Relaxed structures: Fm-3m PbS(100) on Pm-3m SrTiO3(100)

4 cells of PbS(100) on 5 of SrTiO3(100), with [01-1] along [012]; the film is strained by +3.8% and +3.8% in the plane and −1.1% along its normal. The learned potential PET-MAD placed the film on the substrate, for up to three pairs of terminations. DFT then relaxed up to 6 Å on each side of the interface, with the rest of the substrate held and the rest of the film rigid, and the same atoms of each slab alone.

The strained slab of Fm-3m PbS(100) alone (32 Pb and 32 S atoms), relaxed in r2SCAN+rVV10:
64
Lattice="3.902 7.804 0 -7.804 3.902 0 0 0 33.6" pbc="T T F"
Pb -2.988 3.993 6.541
Pb 2.864 5.944 6.544
Pb -6.637 6.029 6.541
Pb -0.783 7.981 6.542
S -5.506 2.854 6.574
S 0.346 4.805 6.573
S -3.94 6.63 6.573
S 1.914 8.58 6.573
Pb -1.803 1.042 9.328
Pb -5.814 2.961 9.33
S -2.698 3.879 9.288
Pb 0.039 4.911 9.329
S -6.797 5.761 9.288
Pb -3.754 6.895 9.328
S -0.944 7.712 9.289
S -4.65 9.733 9.291
S -1.849 0.994 12.394
S -5.751 2.945 12.394
Pb -2.825 3.92 12.394
S 0.102 4.895 12.394
Pb -6.727 5.871 12.394
S -3.8 6.846 12.394
Pb -0.874 7.822 12.394
Pb -4.776 9.773 12.394
Pb -1.849 0.994 15.335
Pb -5.751 2.945 15.335
S -2.825 3.92 15.335
Pb 0.102 4.895 15.335
S -6.727 5.871 15.335
Pb -3.8 6.846 15.335
S -0.874 7.822 15.335
S -4.776 9.773 15.335
S -1.849 0.994 18.276
S -5.751 2.945 18.276
Pb -2.825 3.92 18.276
S 0.102 4.895 18.276
Pb -6.727 5.871 18.276
S -3.8 6.846 18.276
Pb -0.874 7.822 18.276
Pb -4.776 9.773 18.276
Pb -1.849 0.994 21.216
Pb -5.751 2.945 21.216
S -2.825 3.92 21.216
Pb 0.102 4.895 21.216
S -6.727 5.871 21.216
Pb -3.8 6.846 21.216
S -0.874 7.822 21.216
S -4.776 9.773 21.216
Pb -2.825 3.921 24.32
Pb -6.727 5.872 24.32
Pb -0.874 7.823 24.32
Pb -4.776 9.774 24.32
S -1.827 0.915 24.354
S -5.729 2.866 24.354
S 0.124 4.817 24.354
S -3.778 6.768 24.354
Pb -1.881 1.118 27.094
Pb -5.783 3.069 27.094
S -2.786 3.742 27.066
Pb 0.07 5.02 27.094
S -6.688 5.693 27.066
Pb -3.832 6.971 27.094
S -0.835 7.644 27.066
S -4.737 9.595 27.066

The interface (75 O, 32 Pb, 32 S, 25 Sr and 25 Ti atoms), relaxed in r2SCAN+rVV10:
189
Lattice="3.902 7.804 0 -7.804 3.902 0 0 0 56" pbc="T T F"
O -3.856 1.98 7.537
O 0.046 1.979 7.537
O -5.815 3.937 7.531
O -1.913 3.937 7.531
O -3.856 5.881 7.537
O 0.046 5.881 7.537
O -5.815 7.839 7.531
O -1.913 7.839 7.531
O 1.989 7.839 7.531
O -3.856 9.783 7.537
Ti -2.012 1.904 7.625
Ti -5.914 5.806 7.625
Ti -2.012 5.806 7.625
Ti 1.89 5.806 7.625
Ti -2.012 9.708 7.625
Sr -3.937 3.886 9.365
Sr -0.035 3.886 9.365
Sr -3.937 7.787 9.365
Sr -0.035 7.787 9.365
Sr 3.867 7.787 9.365
O -1.932 1.957 9.465
O -5.834 5.859 9.465
O -1.932 5.859 9.465
O 1.97 5.859 9.465
O -1.932 9.761 9.465
Ti -1.994 1.948 11.433
O -3.88 1.952 11.415
O 0.022 1.952 11.415
O -5.825 3.902 11.416
O -1.923 3.902 11.416
Ti -5.896 5.85 11.433
Ti -1.994 5.85 11.433
Ti 1.908 5.85 11.433
O -3.88 5.854 11.415
O 0.022 5.854 11.415
O -5.825 7.804 11.416
O -1.923 7.804 11.416
O 1.979 7.804 11.416
O -3.88 9.756 11.415
Ti -1.994 9.752 11.433
Sr 0 0 13.355
O -1.951 1.951 13.355
Sr -3.902 3.902 13.355
Sr 0 3.902 13.355
O -5.853 5.853 13.355
O -1.951 5.853 13.355
O 1.951 5.853 13.355
Sr -3.902 7.804 13.355
Sr 0 7.804 13.355
O -1.951 9.755 13.355
O -3.902 1.951 15.306
Ti -1.951 1.951 15.306
O 0 1.951 15.306
O -5.853 3.902 15.306
O -1.951 3.902 15.306
O 1.951 3.902 15.306
Ti -5.853 5.853 15.306
O -3.902 5.853 15.306
Ti -1.951 5.853 15.306
O 0 5.853 15.306
Ti 1.951 5.853 15.306
O -1.951 7.804 15.306
O 1.951 7.804 15.306
O -3.902 9.755 15.306
Ti -1.951 9.755 15.306
Sr 0 0 17.257
O -1.951 1.951 17.257
Sr -3.902 3.902 17.257
Sr 0 3.902 17.257
O -5.853 5.853 17.257
O -1.951 5.853 17.257
O 1.951 5.853 17.257
Sr -3.902 7.804 17.257
Sr 0 7.804 17.257
O -1.951 9.755 17.257
O -3.902 1.951 19.208
Ti -1.951 1.951 19.208
O 0 1.951 19.208
O -5.853 3.902 19.208
O -1.951 3.902 19.208
O 1.951 3.902 19.208
Ti -5.853 5.853 19.208
O -3.902 5.853 19.208
Ti -1.951 5.853 19.208
O 0 5.853 19.208
Ti 1.951 5.853 19.208
O -1.951 7.804 19.208
O 1.951 7.804 19.208
O -3.902 9.755 19.208
Ti -1.951 9.755 19.208
O -1.93 1.929 21.126
Sr -3.894 3.885 21.118
Sr -0.037 3.91 21.117
O -1.948 5.856 21.125
Sr -3.87 7.801 21.117
Sr -0.012 7.814 21.117
Sr 3.896 7.803 21.121
O -1.968 9.776 21.127
O 1.951 5.833 21.19
O -5.851 5.874 21.191
O -1.944 3.921 23.013
O -1.954 7.785 23.022
O -3.901 1.952 23.052
O 0.011 1.956 23.109
O -3.93 5.848 23.148
Ti 1.964 5.843 23.127
Ti -5.878 5.861 23.119
O -3.909 9.751 23.109
Ti -1.959 1.979 23.152
O -5.868 3.908 23.154
Ti -1.962 5.849 23.157
O 0.031 5.858 23.151
O -5.85 7.804 23.222
O 1.967 7.801 23.154
Ti -1.957 9.723 23.152
Sr -0.001 0.002 24.874
Sr -3.975 3.869 24.879
Sr -0.079 3.964 24.933
Sr -3.839 7.739 24.935
Sr 0.055 7.821 24.873
O -1.973 2.104 24.987
O -1.952 5.848 25.007
O -1.92 9.611 24.991
O -5.927 5.809 25.2
O 2.035 5.906 25.196
Pb -6.359 5.821 27.559
Pb 2.46 5.938 27.575
S -5.655 3.217 27.846
S 1.759 8.551 27.844
S -0.08 5.106 27.923
S -3.824 6.683 27.93
Pb -2.852 3.978 28.116
Pb -1.03 7.856 28.125
Pb -5.839 3.114 30.705
Pb 1.939 8.713 30.698
S -2.982 3.87 30.769
Pb 0.14 4.852 30.811
S 2.832 5.84 30.786
S -6.724 5.946 30.788
Pb -4.046 6.968 30.817
S -0.897 7.905 30.781
S -1.95 1.027 33.762
Pb 0.976 2.002 33.762
S -5.852 2.978 33.762
Pb -2.925 3.953 33.762
S 0.001 4.929 33.762
Pb 2.927 5.904 33.762
S -3.901 6.88 33.762
Pb -0.975 7.855 33.762
Pb -1.95 1.027 36.703
S 0.976 2.002 36.703
Pb -5.852 2.978 36.703
S -2.925 3.953 36.703
Pb 0.001 4.929 36.703
S 2.927 5.904 36.703
Pb -3.901 6.88 36.703
S -0.975 7.855 36.703
S -1.95 1.027 39.643
Pb 0.976 2.002 39.643
S -5.852 2.978 39.643
Pb -2.925 3.953 39.643
S 0.001 4.929 39.643
Pb 2.927 5.904 39.643
S -3.901 6.88 39.643
Pb -0.975 7.855 39.643
Pb -1.95 1.027 42.584
S 0.976 2.002 42.584
Pb -5.852 2.978 42.584
S -2.925 3.953 42.584
Pb 0.001 4.929 42.584
S 2.927 5.904 42.584
Pb -3.901 6.88 42.584
S -0.975 7.855 42.584
Pb 0.976 2.004 45.687
Pb -2.926 3.954 45.687
S 0.024 4.851 45.722
Pb 2.927 5.905 45.687
S -3.878 6.802 45.722
Pb -0.975 7.856 45.687
S 1.975 8.753 45.722
S -1.927 10.704 45.722
S -2.887 3.775 48.434
S -6.789 5.726 48.434
S -0.936 7.677 48.434
S -4.838 9.629 48.434
Pb -1.982 1.151 48.462
Pb -5.884 3.102 48.462
Pb -0.031 5.053 48.462
Pb -3.933 7.004 48.462
